Relaxed surfaces of Mn3SnN (Pm-3m)

Miller indices refer to the conventional cell with roughly a = 4.1 Å. A slab's termination, or an adsorbate's site, needn't be the most stable one. Unless it was free, the lattice is the bulk crystal's, which may come from another functional.

A (100) slab (9 Mn, 3 N and 3 Sn atoms, net moment 11.3 μB), relaxed in r2SCAN with the first 5 atoms held:
15
Lattice="4.0727 0 0 0 4.1756 0 0 0 24.4619" pbc="T T F"
Sn 0 0 11.213
Mn 2.036 2.088 11.213
Mn 2.036 0 13.249
Mn 0 2.088 13.249
N 2.036 2.088 13.249
Sn 0 0 6.919
Mn 2.036 2.088 7.096
Mn 0 2.088 9.116
Mn 2.036 0 9.19
N 2.036 2.088 9.173
Sn 0 0 15.28
Mn 2.036 2.088 15.273
Mn 2.036 0 17.212
N 2.036 2.088 17.314
Mn 0 2.088 17.409

A (111) slab (30 Mn, 10 N and 10 Sn atoms, net moment 38.6 μB), relaxed in r2SCAN:
50
Lattice="5.8329 0 0 0.1455 10.0175 0 0 0 26.1336" pbc="T T F"
N 0.197 0.084 7.472
Sn 0.219 3.522 8.007
Sn 3.214 8.382 8.068
Mn 4.588 0.94 8.263
Mn 3.153 3.486 8.327
Mn 0.291 8.446 8.306
Mn 1.603 0.907 8.37
Mn 1.728 5.934 8.401
Mn 4.597 5.931 8.487
N 3.116 1.765 9.459
N 0.261 6.78 9.507
Mn 3.096 0.059 10.636
Sn 0.17 0.104 10.747
Mn 1.636 2.604 10.657
Mn 4.571 2.57 10.691
Mn 0.231 5.079 10.708
Sn 3.149 5.096 10.714
Mn 1.718 7.634 10.731
Mn 4.637 7.64 10.7
N 0.238 3.426 11.859
N 3.21 8.468 11.88
Mn 0.218 1.78 13.067
Sn 3.135 1.78 13.067
Mn 1.724 4.271 13.052
Mn 4.635 4.26 13.055
Sn 0.291 6.788 13.067
Mn 3.207 6.788 13.067
Mn 1.78 9.317 13.078
Mn 4.691 9.306 13.082
N 0.198 0.134 14.275
N 3.205 5.109 14.253
Mn 1.698 0.989 15.443
Sn 0.267 3.455 15.387
Mn 1.778 5.937 15.434
Mn 4.697 5.943 15.402
Mn 0.351 8.498 15.426
Sn 3.266 8.481 15.42
Mn 4.633 0.956 15.477
Mn 3.173 3.5 15.498
N 0.321 6.797 16.626
N 3.153 1.794 16.675
Mn 1.818 7.646 17.647
Mn 4.687 7.642 17.732
Mn 3.117 0.074 17.807
Mn 4.667 2.652 17.764
Mn 0.291 5.131 17.828
Mn 1.682 2.62 17.87
Sn 0.217 0.037 18.127
Sn 3.201 5.195 18.066
N 0.24 3.476 18.662

A (310) slab (48 Mn, 16 N and 16 Sn atoms, net moment 59.2 μB), relaxed in r2SCAN:
80
Lattice="8.3513 0 0 0 12.8792 0 0 0 24.5833" pbc="T T F"
Mn 6.263 4.348 7.334
Mn 2.088 10.578 7.384
Sn 4.207 8.98 7.643
Sn 8.32 8.98 7.643
N 6.263 2.454 7.802
N 2.088 2.36 7.874
Mn 0.066 2.522 7.873
Mn 4.109 2.522 7.873
Mn 6.263 0.557 8.341
Mn 6.263 7.195 8.296
Mn 2.088 7.258 8.433
Mn 2.088 0.565 8.493
Sn 0.069 5.276 8.726
Sn 4.107 5.276 8.726
Mn 4.205 11.548 9.103
Mn 8.322 11.548 9.103
N 2.088 11.553 9.12
N 6.263 11.65 9.17
Mn 2.088 3.27 9.594
Mn 6.263 9.695 9.551
Mn 6.263 3.079 9.759
Mn 2.088 9.648 9.901
N 6.263 7.76 10.315
Sn 0.002 1.235 10.401
Sn 4.173 1.235 10.401
N 2.088 7.747 10.43
Mn 4.196 7.735 10.356
Mn 8.331 7.735 10.356
Mn 6.263 5.767 10.83
Mn 2.088 5.797 10.903
Mn 2.088 12.216 11.088
Mn 6.263 12.225 11.09
Mn 0.003 3.885 11.543
N 2.088 3.877 11.546
Mn 4.173 3.885 11.543
N 6.263 3.86 11.575
Sn 0.013 10.307 11.709
Sn 4.163 10.307 11.709
Mn 2.088 1.93 12.234
Mn 6.263 8.42 12.228
Mn 6.263 1.933 12.349
Mn 2.088 8.323 12.355
Sn 4.189 6.436 12.874
Sn 8.338 6.436 12.874
N 2.088 0.004 13.008
Mn 4.179 12.858 13.04
N 6.263 12.866 13.037
Mn 8.348 12.858 13.04
Mn 2.088 4.518 13.494
Mn 6.263 4.527 13.495
Mn 6.263 10.946 13.68
Mn 2.088 10.976 13.753
Sn 4.178 2.629 14.183
Sn 8.349 2.629 14.183
Mn 0.02 9.008 14.228
Mn 4.155 9.008 14.228
N 6.263 8.996 14.153
N 2.088 8.983 14.268
Mn 6.263 7.095 14.682
Mn 2.088 0.785 14.824
Mn 6.263 0.593 14.99
Mn 2.088 7.048 15.032
N 2.088 5.093 15.413
Mn 0.029 5.195 15.48
Mn 4.146 5.195 15.48
N 6.263 5.19 15.463
Sn 4.245 11.467 15.857
Sn 8.282 11.467 15.857
Mn 6.263 3.299 16.091
Mn 2.088 3.306 16.242
Mn 6.263 9.484 16.151
Mn 2.088 9.548 16.287
Mn 4.242 1.341 16.71
Mn 8.285 1.341 16.71
N 6.263 1.503 16.71
N 2.088 1.409 16.781
Sn 0.031 7.763 16.94
Sn 4.144 7.763 16.94
Mn 6.263 6.165 17.2
Mn 2.088 12.395 17.249

A (210) slab (36 Mn, 12 N and 12 Sn atoms, net moment 45.5 μB), relaxed in r2SCAN:
60
Lattice="8.3513 0 0 0 9.1069 0 0 0 25.2083" pbc="T T F"
Sn 8.317 5.315 7.098
Mn 2.099 0.811 7.297
Mn 8.267 8.099 8.041
Mn 1.987 3.587 8.115
Mn 6.353 3.64 8.128
N 2.136 8.155 8.089
N 6.227 8.069 8.183
Mn 4.23 8.223 8.191
Sn 4.241 1.944 8.589
Sn 8.294 1.795 8.692
Mn 2.037 6.337 8.835
Mn 6.307 6.33 8.935
Mn 6.287 0.046 9.778
Mn 0.01 4.564 9.929
N 2.115 4.582 9.865
Mn 4.175 4.551 9.884
N 6.24 4.576 9.93
Mn 2.06 9.037 9.924
Mn 2.107 2.703 10.741
Mn 6.259 2.736 10.797
Sn 0.004 7.284 10.832
Sn 4.174 7.264 10.811
Mn 4.184 0.915 11.604
N 6.266 0.915 11.632
Mn 8.346 0.933 11.647
N 2.09 0.896 11.658
Mn 2.099 5.494 11.711
Mn 6.26 5.488 11.743
Sn 4.179 3.634 12.615
Sn 0.003 3.651 12.594
Mn 2.086 8.193 12.645
Mn 6.262 8.199 12.564
Mn 2.084 1.797 13.465
Mn 6.275 1.791 13.498
N 6.266 6.39 13.55
Mn 0.008 6.371 13.605
N 2.09 6.371 13.576
Mn 4.17 6.352 13.561
Sn 4.18 0.001 14.376
Sn 8.35 0.022 14.398
Mn 2.083 4.55 14.411
Mn 6.282 4.583 14.468
Mn 0 2.735 15.325
N 2.064 2.71 15.279
Mn 4.186 2.721 15.279
N 6.291 2.703 15.343
Mn 6.236 7.356 15.285
Mn 2.111 7.239 15.431
Mn 2.131 0.956 16.273
Mn 6.212 0.949 16.373
Sn 4.119 5.49 16.516
Sn 0.066 5.342 16.62
Mn 0.054 8.169 17.017
N 2.052 8.324 17.025
Mn 2.178 3.645 17.08
Mn 6.163 3.698 17.094
N 6.312 8.238 17.119
Mn 4.091 8.294 17.167
Mn 6.274 6.475 17.911
Sn 4.141 1.97 18.11

A (100) slab (36 Mn, 12 N and 12 Sn atoms, net moment 45.9 μB), relaxed in r2SCAN:
60
Lattice="5.8329 0 0 0.291 11.6622 0 0 0 26.4982" pbc="T T F"
Sn 2.955 2.989 6.991
Sn 0.326 11.589 6.991
Mn 2.884 0.156 7.132
Mn 0.105 2.76 7.132
Mn 4.399 4.41 9.044
Mn 4.714 10.168 9.044
Mn 1.64 7.289 9.079
Mn 1.495 1.458 9.215
Mn 4.411 1.458 9.184
N 5.89 2.992 9.17
Mn 1.587 4.404 9.17
N 3.058 5.895 9.221
N 0.222 8.683 9.221
Mn 1.693 10.174 9.17
N 3.223 11.586 9.17
Mn 4.557 7.289 9.326
Sn 0.008 0.005 11.216
Sn 2.981 2.911 11.216
Mn 5.874 2.949 11.207
Sn 0.15 5.811 11.206
Mn 3.034 5.837 11.237
Mn 0.246 8.741 11.237
Sn 3.13 8.767 11.206
Mn 3.239 11.629 11.207
N 2.918 0.002 13.243
Mn 1.495 1.458 13.216
Mn 4.411 1.458 13.248
N 5.904 2.914 13.243
Mn 1.567 4.373 13.249
Mn 4.484 4.373 13.249
Mn 1.713 10.204 13.249
Mn 4.629 10.204 13.249
N 3.063 5.833 13.255
Mn 1.64 7.289 13.282
Mn 4.557 7.289 13.251
N 6.05 8.745 13.255
Mn 2.889 0.006 15.261
Mn 0.1 2.91 15.261
Sn 2.985 2.936 15.293
Sn 0.154 5.836 15.283
Mn 3.093 5.798 15.292
Sn 3.126 8.742 15.283
Mn 6.02 8.78 15.292
Sn 0.295 11.642 15.293
Mn 4.411 1.458 17.173
N 2.912 0.064 17.278
N 0.077 2.851 17.278
Mn 1.548 4.343 17.328
N 3.077 5.755 17.328
Mn 1.64 7.289 17.283
Mn 4.557 7.289 17.314
N 6.036 8.823 17.328
Mn 1.732 10.235 17.328
Mn 1.495 1.458 17.42
Mn 4.569 4.337 17.454
Mn 4.544 10.241 17.454
Mn 3.03 5.987 19.367
Mn 0.25 8.591 19.367
Sn 0.18 5.758 19.507
Sn 3.1 8.82 19.507
